Relaxed point defects in Cu2ZnSiS4 (Pc)

Each is one defect in a periodic cell, named by the atoms that it adds and removes. Nearby atoms may have rearranged, and its site needn't be the most stable one. Unless it was free, the lattice is the bulk crystal's, which may come from another functional.

One Cu vacancy (Cu15S32Si8Zn8), relaxed in r2SCAN:
63
Lattice="-6.109 6.3682 7.3727 12.2181 0 -14.7454 -6.1147 -6.3682 -7.3745" pbc="T T T"
S 3.986 -5.249 -18.415
Cu 3.011 -4.27 -16.604
Zn 6.101 -2.08 -16.627
S 3.763 -2.099 -16.544
Si 3.029 -1.107 -14.771
Si 9.183 -1.055 -14.772
S 7.027 -1.112 -14.74
S 0.925 -1.046 -14.731
S 3.802 -2.071 -12.995
S 0.703 -4.255 -12.856
Cu -0.031 -2.066 -12.939
Cu 6.077 -2.091 -12.912
S -2.131 -5.256 -11.057
Cu 3.046 -0.984 -11.072
S 0.761 -0.904 -11.109
S 6.876 -0.904 -11.11
Si 0.035 1.129 -11.085
S 3.981 1.115 -11.05
Si 6.13 1.11 -11.08
Zn -0.006 -2.077 -9.261
S 0.742 2.07 -9.276
S 6.849 2.094 -9.305
Cu -3.112 -4.29 -9.229
S -2.349 -2.109 -9.168
Cu 3.021 2.104 -9.224
S 3.768 4.273 -9.162
Zn 6.121 4.345 -9.212
S -5.194 -1.12 -7.371
Si -3.047 -1.11 -7.395
S 0.927 -1.121 -7.364
Si 3.078 -1.109 -7.395
S -2.304 0.905 -7.43
S 3.821 0.906 -7.427
Cu -0.02 0.97 -7.389
Cu 6.109 0.985 -7.389
S -2.315 -2.086 -5.622
Zn -3.064 2.085 -5.567
Zn 3.046 2.091 -5.572
S 3.801 4.302 -5.625
S -5.416 -4.276 -5.462
Cu -6.145 -2.115 -5.535
Cu -0.039 -2.101 -5.537
S 0.707 2.099 -5.515
S 0.757 -0.903 -3.751
Cu -3.052 -0.979 -3.699
S -5.344 -0.907 -3.744
Si -6.092 1.104 -3.712
S -2.122 1.12 -3.689
Si 0.038 1.13 -3.711
Cu 3.058 5.39 -3.701
S 0.74 2.059 -1.956
S -5.36 2.072 -1.933
Zn 0.006 4.242 -1.894
Cu -3.071 2.063 -1.826
S -2.346 4.258 -1.796
S -8.404 0.905 -0.052
S -2.23 0.89 -0.057
Cu -6.127 0.979 -0.008
Zn -3.025 2.032 1.766
Zn -9.224 2.058 1.803
S -2.31 4.284 1.753
S -5.385 2.099 1.892
Cu -3.068 5.381 3.667

P in place of one S atom (Cu40PS79Si20Zn20, charge -1), relaxed in r2SCAN:
160
Lattice="0.0056 0 14.7472 -12.2209 6.3682 7.3718 -6.109 -12.7363 7.3727" pbc="T T T"
Cu -3.061 -0.991 3.676
S -2.136 1.092 3.719
S -5.365 -4.285 5.435
S -5.367 2.08 5.439
Cu -3.092 -4.282 5.521
Zn -6.114 -2.067 5.486
S -2.345 -2.109 5.591
S -8.452 4.264 5.578
Si -9.147 -1.103 7.35
S -8.405 0.906 7.322
S -2.293 0.899 7.326
Cu -6.123 -11.755 7.408
S -5.172 -7.45 7.387
Cu -6.119 -5.37 7.369
S -5.183 -1.117 7.384
Si -3.035 -1.108 7.354
Cu -6.121 0.978 7.358
S -11.286 5.239 7.375
S -8.433 -8.426 9.128
S -8.423 -2.074 9.125
S -2.311 -2.079 9.132
S -8.419 4.295 9.125
Zn -9.113 -10.678 9.197
P -5.429 -10.586 9.185
Cu -6.144 -8.483 9.224
Zn -9.165 -4.297 9.177
Zn -3.052 -4.3 9.178
Cu -6.151 -2.087 9.212
Zn -9.17 2.086 9.177
Cu -12.249 4.289 9.219
S -5.39 -4.257 9.277
S -11.51 2.095 9.266
S -5.396 2.1 9.264
Si -6.069 -11.603 10.971
S -11.457 -7.271 11.008
S -5.345 -7.257 11.001
Si -12.2 -5.264 11.038
Si -6.08 -5.26 11.049
Cu -9.178 -0.974 11.045
S -11.459 -0.91 11.005
S -5.343 -0.899 11.008
Si -12.199 1.102 11.037
Si -6.088 1.11 11.037
S -11.465 5.448 11.029
Cu -9.172 -7.337 11.053
S -8.229 -5.244 11.073
Cu -3.06 -0.976 11.051
S -14.346 1.11 11.065
S -8.234 1.117 11.067
S -5.374 -10.693 12.831
Zn -6.085 -8.489 12.835
S -11.468 -4.291 12.809
S -5.359 -4.278 12.82
S -11.476 2.07 12.813
S -5.364 2.082 12.809
Cu -9.199 -10.645 12.894
Zn -12.23 -8.437 12.866
Cu -15.313 -4.293 12.915
Cu -9.194 -4.271 12.897
Cu -3.085 -4.28 12.892
Zn -12.234 -2.076 12.864
Zn -6.111 -2.067 12.863
Cu -9.2 2.095 12.894
Zn -12.224 4.302 12.858
S -8.44 -8.471 12.952
S -14.567 -2.103 12.957
S -8.446 -2.095 12.952
S -2.338 -2.105 12.952
S -8.45 4.269 12.955
Cu -6.118 -11.772 14.737
Si -15.252 -7.46 14.72
Si -9.132 -7.479 14.718
S -5.175 -7.488 14.742
S -14.483 -5.471 14.704
S -8.389 -5.466 14.694
Cu -12.211 -5.398 14.734
Cu -6.106 -5.396 14.734
Si -15.25 -1.106 14.738
Si -9.138 -1.102 14.723
Si -3.036 -1.106 14.721
S -14.504 0.909 14.691
S -8.392 0.907 14.695
S -2.301 0.89 14.68
Cu -12.224 0.972 14.735
Cu -6.105 0.979 14.737
S -11.276 -7.491 14.754
S -11.279 -1.118 14.751
S -5.185 -1.123 14.759
S -11.287 5.239 14.767
S -8.408 -8.446 16.498
Zn -3.05 -4.292 16.549
S -14.498 -2.081 16.485
S -8.415 -2.081 16.496
S -2.304 -2.081 16.495
S -8.412 4.29 16.501
Zn -9.163 -10.664 16.55
S -5.391 -10.644 16.632
Cu -12.257 -8.458 16.58
Cu -6.133 -8.463 16.576
Zn -15.389 -4.304 16.566
S -11.492 -4.272 16.64
Zn -9.164 -4.301 16.55
S -5.389 -4.276 16.644
Cu -12.236 -2.096 16.576
Cu -6.142 -2.102 16.585
S -11.501 2.093 16.641
Zn -9.161 2.076 16.555
S -5.371 2.098 16.641
Cu -12.259 4.267 16.588
S -8.228 -11.62 18.44
Si -6.079 -11.629 18.409
Cu -9.158 -7.352 18.426
Cu -15.295 -7.333 18.424
S -11.441 -7.277 18.38
S -5.346 -7.283 18.39
S -14.323 -5.252 18.434
Si -12.198 -5.268 18.412
S -8.225 -5.255 18.443
Si -6.08 -5.272 18.415
Cu -15.282 -0.992 18.393
Cu -9.163 -0.977 18.416
S -11.445 -0.909 18.379
S -5.341 -0.906 18.38
S -14.339 1.105 18.441
Si -12.194 1.098 18.412
S -8.224 1.114 18.441
Si -6.075 1.109 18.406
S -11.451 5.462 18.378
S -5.362 -10.682 20.183
Zn -12.225 -8.433 20.235
S -11.463 -4.289 20.185
Zn -12.229 -2.078 20.229
S -11.471 2.075 20.181
Zn -12.218 4.302 20.242
Cu -9.198 -10.641 20.264
S -8.439 -8.467 20.337
Zn -6.092 -8.463 20.273
Cu -15.323 -4.285 20.251
Cu -9.191 -4.271 20.265
S -14.562 -2.105 20.321
S -8.445 -2.096 20.327
Cu -9.196 2.092 20.263
Si -15.253 -7.473 22.099
S -11.291 -7.478 22.126
Si -9.143 -7.472 22.107
S -14.507 -5.465 22.061
S -8.397 -5.458 22.066
Cu -12.226 -5.385 22.107
Si -15.254 -1.109 22.09
S -11.286 -1.12 22.124
S -14.506 0.9 22.064
Cu -12.224 0.976 22.105
Zn -15.275 -4.299 23.916
S -14.529 -2.079 23.868
Cu -12.245 -8.469 23.952
S -11.498 -4.268 24.014
Cu -12.257 -2.094 23.951
Cu -15.276 -7.342 25.795
S -14.338 -5.246 25.816
Cu -15.283 -0.985 25.795

P in place of one S atom (Cu40PS79Si20Zn20, atomic moments summing to 0.8 μB), relaxed in r2SCAN:
160
Lattice="0.0056 0 14.7472 -12.2209 6.3682 7.3718 -6.109 -12.7363 7.3727" pbc="T T T"
Cu -3.066 -0.993 3.681
S -2.142 1.095 3.727
S -5.361 -4.292 5.437
S -5.372 2.079 5.443
Cu -3.089 -4.278 5.52
Zn -6.114 -2.068 5.491
S -2.34 -2.107 5.589
S -8.459 4.274 5.591
S -8.401 0.905 7.324
S -2.292 0.9 7.327
Cu -6.13 -11.717 7.382
S -5.16 -7.462 7.354
Cu -6.117 -5.389 7.359
Si -9.144 -1.104 7.352
S -5.179 -1.12 7.386
Si -3.033 -1.108 7.356
Cu -6.117 0.973 7.362
S -11.294 5.289 7.398
S -8.44 -8.437 9.128
S -8.419 -2.079 9.127
S -2.306 -2.08 9.132
S -8.422 4.298 9.13
Zn -9.154 -10.68 9.214
P -5.405 -10.604 9.19
Cu -6.144 -8.473 9.168
Zn -9.169 -4.295 9.178
Zn -3.048 -4.296 9.178
Cu -6.147 -2.094 9.212
Zn -9.164 2.08 9.179
Cu -12.245 4.271 9.212
S -5.391 -4.271 9.269
S -11.504 2.096 9.262
S -5.396 2.097 9.268
Si -6.087 -11.61 11.009
S -11.46 -7.277 11.008
S -5.337 -7.301 10.997
Si -12.197 -5.264 11.038
Si -6.081 -5.277 11.034
Cu -9.172 -0.978 11.045
S -11.453 -0.904 11.003
S -5.34 -0.907 11.01
Si -12.197 1.105 11.037
Si -6.087 1.103 11.04
S -11.464 5.462 11.015
Cu -9.179 -7.345 11.057
S -8.225 -5.257 11.067
Cu -3.058 -0.98 11.051
S -14.343 1.112 11.067
S -8.232 1.114 11.069
S -5.368 -10.681 12.831
S -11.465 -4.291 12.809
S -5.354 -4.302 12.806
S -11.471 2.079 12.809
S -5.365 2.078 12.812
Cu -9.209 -10.645 12.904
Zn -6.103 -8.479 12.868
Zn -12.231 -8.438 12.872
Cu -15.302 -4.286 12.907
Cu -9.19 -4.277 12.894
Cu -3.08 -4.276 12.895
Zn -12.222 -2.073 12.858
Zn -6.113 -2.079 12.862
Cu -9.197 2.094 12.895
Zn -12.223 4.305 12.86
S -8.446 -8.472 12.958
S -14.558 -2.101 12.953
S -8.446 -2.101 12.951
S -2.334 -2.1 12.959
S -8.451 4.269 12.955
Cu -6.12 -11.772 14.737
Si -9.136 -7.474 14.726
S -5.171 -7.485 14.747
Si -15.245 -7.448 14.733
S -14.482 -5.455 14.706
S -8.389 -5.465 14.695
Cu -12.208 -5.392 14.738
Cu -6.105 -5.394 14.736
Si -15.228 -1.102 14.729
S -11.277 -1.114 14.748
Si -9.134 -1.104 14.723
Si -3.036 -1.111 14.729
S -14.497 0.913 14.688
S -8.391 0.906 14.695
S -2.316 0.904 14.69
Cu -12.214 0.978 14.731
Cu -6.107 0.972 14.735
S -11.281 -7.486 14.76
S -5.181 -1.128 14.758
S -11.286 5.243 14.763
S -8.411 -8.447 16.5
S -14.493 -2.072 16.489
S -8.415 -2.078 16.499
S -2.301 -2.078 16.502
S -8.414 4.292 16.502
Zn -9.167 -10.663 16.551
S -5.389 -10.641 16.627
Cu -12.258 -8.462 16.583
Cu -6.138 -8.465 16.573
Zn -15.34 -4.29 16.572
S -11.491 -4.267 16.644
Zn -9.162 -4.297 16.551
S -5.387 -4.268 16.642
Zn -3.049 -4.294 16.552
Cu -12.227 -2.089 16.579
Cu -6.143 -2.096 16.586
S -11.498 2.098 16.643
Zn -9.16 2.075 16.554
S -5.386 2.094 16.642
Cu -12.254 4.271 16.588
S -8.227 -11.623 18.44
Si -6.082 -11.632 18.396
Cu -15.293 -7.331 18.429
S -11.444 -7.276 18.381
Cu -9.163 -7.347 18.421
S -5.336 -7.277 18.372
S -14.321 -5.252 18.441
Si -12.191 -5.266 18.416
S -8.224 -5.255 18.444
Si -6.081 -5.269 18.409
Cu -15.272 -0.985 18.399
Cu -9.162 -0.975 18.419
S -11.443 -0.9 18.386
S -5.343 -0.907 18.383
S -14.338 1.112 18.443
Si -12.192 1.107 18.415
S -8.23 1.118 18.447
Si -6.085 1.105 18.415
S -11.449 5.463 18.381
S -5.351 -10.66 20.162
Zn -12.228 -8.437 20.233
Zn -6.106 -8.448 20.225
S -11.46 -4.289 20.188
Zn -12.223 -2.075 20.232
S -11.469 2.086 20.191
Zn -12.217 4.31 20.249
Cu -9.201 -10.64 20.257
S -8.444 -8.469 20.33
Cu -15.315 -4.283 20.257
Cu -9.189 -4.27 20.266
S -14.558 -2.105 20.323
S -8.442 -2.097 20.329
Cu -9.195 2.096 20.271
Si -15.252 -7.474 22.099
S -11.29 -7.482 22.126
Si -9.148 -7.472 22.095
S -14.505 -5.466 22.063
S -8.396 -5.463 22.067
Cu -12.224 -5.387 22.107
Si -15.247 -1.108 22.092
S -11.282 -1.12 22.127
S -14.503 0.902 22.067
Cu -12.219 0.972 22.105
Zn -15.271 -4.298 23.915
S -14.524 -2.08 23.868
Cu -12.249 -8.469 23.952
S -11.499 -4.269 24.013
Cu -12.252 -2.094 23.953
Cu -15.274 -7.342 25.797
S -14.336 -5.248 25.815
Cu -15.274 -0.983 25.791

Ni in place of one Cu atom (Cu15NiS32Si8Zn8, charge +1, atomic moments summing to 1.8 μB), loosely relaxed in r2SCAN:
64
Lattice="-6.109 6.3682 7.3727 6.109 6.3682 -7.3727 -6.1147 6.3682 -7.3745" pbc="T T T"
S 0.757 11.833 -11.115
S -2.1 13.893 -11.04
S 0.746 8.438 -9.307
Zn 0.005 10.652 -9.252
Ni -3.147 14.782 -9.25
Cu -3.094 8.474 -9.24
Cu 3.029 8.453 -9.228
S -2.341 10.642 -9.192
S -2.294 7.241 -7.463
S -2.281 13.654 -7.459
Cu -0.014 7.343 -7.384
S 3.816 7.269 -7.421
S -5.19 11.621 -7.372
Si -3.053 11.614 -7.427
S 0.925 11.618 -7.364
S -5.201 17.982 -7.358
Zn -3.06 8.444 -5.61
Zn 3.034 8.459 -5.595
S -2.313 10.681 -5.647
Zn -3.066 14.821 -5.564
S -5.398 8.474 -5.488
S 0.704 8.474 -5.484
Cu -6.149 10.648 -5.544
Cu -0.04 10.648 -5.54
S -5.402 14.833 -5.469
Cu -6.158 17.003 -5.531
Cu -3.065 5.404 -3.693
S 0.756 5.468 -3.737
Cu 3.052 5.457 -3.707
Si -6.032 7.481 -3.704
S -2.149 7.501 -3.696
Si -0.015 7.456 -3.747
Cu -9.161 11.734 -3.671
S -5.352 11.833 -3.743
Cu -3.066 11.761 -3.704
S 0.766 11.835 -3.741
S -8.245 13.83 -3.676
Si -6.097 13.834 -3.7
S -2.131 13.848 -3.69
S 0.741 2.074 -1.937
Zn -0.014 4.285 -1.882
S -5.352 8.447 -1.924
S 0.677 8.448 -1.943
Cu -3.078 8.467 -1.851
Zn -6.092 10.66 -1.884
Zn -0.032 10.7 -1.883
S -2.347 4.27 -1.797
S -8.456 10.574 -1.781
S -2.354 10.644 -1.787
S -2.296 7.274 -0.055
Cu -0.01 0.978 -0.012
Si -3.041 5.267 -0.031
Cu -6.115 7.346 -0.008
Cu -0.015 7.341 0.009
Si -9.174 11.619 -0.002
S -5.189 11.619 0.015
Si -3.048 11.635 -0.017
S -2.309 4.298 1.743
Zn -3.057 8.442 1.81
Cu -6.145 10.64 1.838
S -8.421 10.662 1.758
S -2.317 10.677 1.769
S -5.395 8.466 1.899
Si -6.093 7.472 3.664

Ni in place of one Cu atom (Cu15NiS32Si8Zn8, atomic moments summing to 1 μB), relaxed in r2SCAN:
64
Lattice="-6.109 6.3682 7.3727 6.109 6.3682 -7.3727 -6.1147 6.3682 -7.3745" pbc="T T T"
S 0.755 11.845 -11.114
S -2.133 13.85 -11.031
S 0.741 8.443 -9.313
Zn -0.006 10.66 -9.26
Ni -3.125 14.867 -9.272
Cu -3.103 8.468 -9.239
Cu 3.02 8.465 -9.234
S -2.345 10.636 -9.183
S -2.325 13.671 -7.495
S -2.299 7.284 -7.429
Cu -0.015 7.35 -7.381
S 3.816 7.27 -7.432
S -5.194 11.622 -7.374
Si -3.053 11.64 -7.43
S 0.918 11.626 -7.368
S -5.19 17.994 -7.364
Zn 3.054 8.424 -5.564
Zn -3.063 8.475 -5.577
S -2.312 10.705 -5.643
Zn -3.058 14.824 -5.6
S -5.402 8.479 -5.484
S 0.716 8.473 -5.478
Cu -0.037 10.649 -5.54
Cu -6.157 10.651 -5.543
S -5.4 14.839 -5.476
Cu -6.152 17.015 -5.538
Cu -3.07 5.413 -3.69
Cu 3.038 5.402 -3.706
S 0.753 5.473 -3.744
Si -6.093 7.484 -3.714
S -2.135 7.504 -3.687
Si 0.009 7.478 -3.712
Cu -9.167 11.738 -3.671
S -5.352 11.84 -3.743
Cu -3.071 11.78 -3.698
S 0.764 11.84 -3.737
S -8.245 13.844 -3.685
Si -6.1 13.843 -3.711
S -2.128 13.867 -3.699
S 0.737 2.078 -1.94
Zn -0.013 4.295 -1.889
S -5.358 8.447 -1.941
S 0.742 8.442 -1.932
Cu -3.088 8.477 -1.856
Zn -6.106 10.662 -1.882
Zn -0.006 10.663 -1.878
S -2.349 4.276 -1.79
S -8.439 10.621 -1.757
S -2.343 10.652 -1.796
S -2.295 7.27 -0.061
Cu -0.011 0.981 -0.01
Si -3.046 5.267 -0.022
Cu -6.151 7.347 -0.034
Cu -0.013 7.348 -0.003
Si -9.157 11.647 -0.011
S -5.184 11.625 0.009
Si -3.04 11.634 -0.023
S -2.318 4.286 1.746
S -2.312 10.658 1.746
Zn -3.066 8.439 1.795
Cu -6.15 10.643 1.83
S -8.426 10.679 1.76
S -5.405 8.462 1.883
Si -6.093 7.476 3.658

Ni in place of one Cu atom (Cu15NiS32Si8Zn8, charge +3, atomic moments summing to 3.6 μB), relaxed in r2SCAN:
64
Lattice="-6.109 6.3682 7.3727 6.109 6.3682 -7.3727 -6.1147 6.3682 -7.3745" pbc="T T T"
S 0.777 11.818 -11.112
S -2.121 13.793 -11.139
S 0.737 8.431 -9.302
Zn -0.01 10.649 -9.25
Ni -2.999 14.811 -9.319
Cu -3.095 8.454 -9.222
Cu 3.023 8.464 -9.236
S -2.354 10.63 -9.167
S 3.816 7.267 -7.45
S -2.297 7.278 -7.422
Cu -0.007 7.343 -7.385
S -5.211 11.616 -7.371
Si -3.067 11.63 -7.41
S 0.91 11.632 -7.368
S -2.337 13.679 -7.441
S -5.208 18 -7.344
Zn -3.048 8.478 -5.567
Zn 3.031 8.462 -5.626
S -2.308 10.704 -5.629
S -5.39 8.477 -5.486
S 0.706 8.475 -5.485
Cu -6.145 10.646 -5.537
Cu -0.025 10.653 -5.543
S -5.421 14.84 -5.472
Zn -3.088 14.85 -5.545
Cu -6.153 17.017 -5.529
Cu -3.046 5.421 -3.68
Cu 3.04 5.363 -3.702
S 0.763 5.453 -3.739
Si -6.07 7.452 -3.73
S -2.11 7.508 -3.668
Si 0.036 7.462 -3.716
S -5.354 11.826 -3.745
Cu -3.067 11.763 -3.689
S 0.754 11.825 -3.741
S -8.265 13.837 -3.677
Si -6.115 13.833 -3.703
S -2.148 13.851 -3.688
S 0.741 2.065 -1.938
Zn -0.025 4.275 -1.884
S -5.374 8.431 -1.945
S 0.806 8.438 -1.919
Zn -6.107 10.654 -1.886
Zn -0.002 10.666 -1.871
S -2.359 4.266 -1.794
Cu -3.087 8.465 -1.849
S -8.482 10.635 -1.767
S -2.34 10.627 -1.794
S -2.282 7.28 -0.063
Cu -0.003 0.985 -0.005
Si -3.047 5.273 -0.024
Cu -6.148 7.348 -0.025
Cu 0 7.348 -0.011
S -5.196 11.62 0.009
Si -3.044 11.632 -0.021
Si -9.174 11.651 0.016
S -2.312 4.3 1.749
Zn -3.078 8.437 1.799
Cu -6.134 10.643 1.834
S -2.317 10.649 1.75
S -8.418 10.688 1.776
S -5.421 8.465 1.884
Cu -3.061 5.376 3.684
Si -6.107 7.466 3.66

Ni in place of one Cu atom (Cu39NiS80Si20Zn20, charge -1), relaxed in r2SCAN:
160
Lattice="0.0056 0 14.7472 -12.2209 6.3682 7.3718 -6.109 -12.7363 7.3727" pbc="T T T"
Cu -3.057 -0.938 3.691
S -5.367 -4.29 5.435
S -5.279 2.072 5.448
Cu -3.09 -4.266 5.521
Zn -6.102 -2.053 5.483
S -2.341 -2.095 5.583
S -8.45 4.269 5.58
S -2.319 0.95 7.233
Si -9.144 -1.103 7.348
Si -3.023 -1.059 7.345
S -8.397 0.903 7.317
Cu -6.106 0.984 7.323
Cu -6.125 -11.756 7.361
S -5.179 -7.486 7.38
Cu -6.118 -5.391 7.361
S -5.176 -1.115 7.381
S -11.293 5.255 7.383
S -8.422 -8.444 9.129
S -8.42 -2.079 9.123
S -2.309 -2.072 9.125
S -8.421 4.293 9.122
Zn -9.162 -10.676 9.236
Cu -6.149 -8.462 9.21
Zn -9.164 -4.3 9.179
Zn -3.054 -4.282 9.179
Cu -6.143 -2.092 9.202
Zn -9.167 2.075 9.17
Cu -12.264 4.28 9.211
S -5.401 -10.638 9.265
S -5.395 -4.272 9.269
S -11.51 2.1 9.263
S -5.397 2.094 9.258
Si -6.129 -11.627 11.044
S -11.458 -7.277 11.012
S -5.352 -7.278 11.018
Si -12.198 -5.275 11.038
Si -6.09 -5.271 11.038
Cu -9.173 -0.976 11.041
Cu -3.057 -0.969 11.043
S -11.457 -0.902 11.003
S -5.342 -0.902 11.003
Si -12.201 1.108 11.035
Si -6.084 1.109 11.028
S -11.461 5.467 11.008
S -8.263 -11.576 11.149
Cu -9.172 -7.37 11.079
S -8.235 -5.264 11.069
S -14.347 1.115 11.067
S -8.233 1.117 11.064
S -5.362 -10.654 12.807
S -11.474 -4.29 12.808
S -5.363 -4.29 12.809
S -11.476 2.079 12.808
S -5.361 2.078 12.807
Ni -9.223 -10.622 12.9
S -8.492 -8.557 12.945
Zn -12.201 -8.501 12.866
Zn -6.18 -8.453 12.872
Cu -15.313 -4.277 12.891
Cu -9.197 -4.278 12.893
Cu -3.087 -4.27 12.893
Zn -12.226 -2.076 12.856
Zn -6.111 -2.068 12.859
Cu -9.2 2.093 12.889
Zn -12.236 4.306 12.861
S -14.564 -2.1 12.95
S -8.451 -2.099 12.952
S -2.339 -2.093 12.955
S -8.453 4.27 12.952
Cu -6.155 -11.761 14.724
Si -15.255 -7.475 14.717
S -11.286 -7.486 14.743
Si -9.134 -7.507 14.689
S -5.179 -7.487 14.748
S -14.508 -5.464 14.692
S -8.399 -5.474 14.686
Cu -12.222 -5.398 14.733
Cu -6.118 -5.394 14.733
Si -15.256 -1.105 14.722
S -11.29 -1.116 14.75
Si -9.142 -1.104 14.723
Si -3.029 -1.099 14.729
S -14.514 0.904 14.693
S -8.399 0.905 14.692
S -2.295 0.91 14.707
Cu -12.23 0.978 14.73
Cu -6.111 0.979 14.735
S -5.176 -1.119 14.754
S -11.292 5.258 14.756
Zn -9.158 -10.675 16.481
S -8.423 -8.451 16.494
Zn -15.292 -4.298 16.546
Zn -9.162 -4.304 16.534
S -14.532 -2.079 16.496
S -8.422 -2.079 16.497
S -2.31 -2.066 16.507
S -8.417 4.292 16.497
S -5.396 -10.644 16.631
Cu -12.251 -8.466 16.566
Cu -6.152 -8.466 16.573
S -11.504 -4.268 16.639
S -5.393 -4.269 16.639
Zn -3.053 -4.285 16.551
Cu -12.259 -2.093 16.578
Cu -6.147 -2.089 16.585
S -11.504 2.099 16.637
Zn -9.159 2.071 16.562
S -5.388 2.092 16.642
Cu -12.259 4.277 16.58
S -8.233 -11.609 18.425
Si -6.094 -11.631 18.404
Cu -9.174 -7.352 18.41
Cu -15.291 -7.344 18.416
S -11.458 -7.274 18.374
S -5.345 -7.273 18.376
S -14.344 -5.251 18.438
Si -12.2 -5.265 18.408
S -8.233 -5.254 18.438
Si -6.088 -5.263 18.41
Cu -15.293 -0.98 18.419
Cu -9.169 -0.973 18.418
S -11.454 -0.902 18.376
S -5.339 -0.899 18.374
S -14.344 1.111 18.441
Si -12.199 1.107 18.408
S -8.229 1.116 18.444
Si -6.066 1.126 18.446
S -11.453 5.466 18.379
S -5.362 -10.66 20.18
Zn -12.224 -8.439 20.237
Zn -6.113 -8.442 20.233
S -11.47 -4.291 20.182
Zn -12.224 -2.072 20.231
S -11.474 2.079 20.182
Zn -12.224 4.303 20.238
Cu -9.193 -10.649 20.264
S -8.449 -8.467 20.326
Cu -15.316 -4.274 20.261
Cu -9.194 -4.274 20.266
S -14.559 -2.099 20.327
S -8.443 -2.098 20.327
Cu -9.196 2.095 20.264
Si -15.258 -7.473 22.097
S -11.286 -7.487 22.13
Si -9.139 -7.481 22.105
S -14.505 -5.465 22.061
S -8.397 -5.468 22.066
Cu -12.221 -5.393 22.109
Si -15.261 -1.105 22.095
S -11.286 -1.118 22.126
S -14.51 0.905 22.067
Cu -12.226 0.975 22.104
Zn -15.281 -4.299 23.916
S -14.528 -2.08 23.868
Cu -12.248 -8.472 23.959
S -11.499 -4.27 24.015
Cu -12.255 -2.095 23.952
Cu -15.278 -7.345 25.795
S -14.339 -5.25 25.811
Cu -15.284 -0.978 25.788
